Relaxed structures: Cmcm BaPdS2(110) on C2/m Ga2O3(100)

1 cell of BaPdS2(110) on 2 of Ga2O3(100), with [001] along [001]; the film is strained by +3.6% and −3.8% in the plane and +0.5% along its normal. The learned potential PET-MAD placed the film on the substrate, for up to three pairs of terminations. DFT then relaxed up to 6 Å on each side of the interface, with the rest of the substrate held and the rest of the film rigid, and the same atoms of each slab alone.

The strained slab of Cmcm BaPdS2(110) alone (8 Ba, 8 Pd and 16 S atoms), relaxed in r2SCAN+rVV10:
32
Lattice="0 5.807 0 -6.0793 0 0 0 0 34.56" pbc="T T F"
S -2.537 4.358 6.765
Ba -5.533 4.35 6.978
S -4.351 1.454 7.712
Pd -2.669 0.009 8.606
Pd -2.667 2.898 8.604
S -1.04 4.358 9.535
S -2.717 1.454 10.504
Ba -5.743 1.459 10.648
Ba -2.3 4.363 12.4
S -5.336 4.355 12.532
S -0.936 1.473 13.572
Pd -5.329 0.002 14.407
Pd -5.326 2.906 14.404
S -3.638 4.342 15.235
S -5.321 1.46 16.28
Ba -2.276 1.451 16.408
Ba -4.883 4.363 18.15
S -1.839 4.355 18.282
S -3.519 1.473 19.321
Pd -1.832 0.002 20.157
Pd -1.83 2.906 20.154
S -0.142 4.342 20.985
S -1.824 1.46 22.03
Ba -4.859 1.451 22.158
Ba -1.415 4.356 23.902
S -4.438 4.361 24.036
S -0.058 1.458 25.026
Pd -4.487 2.916 25.939
Pd -4.492 5.805 25.943
S -2.795 4.362 26.828
Ba -1.626 1.448 27.605
S -4.622 1.46 27.791
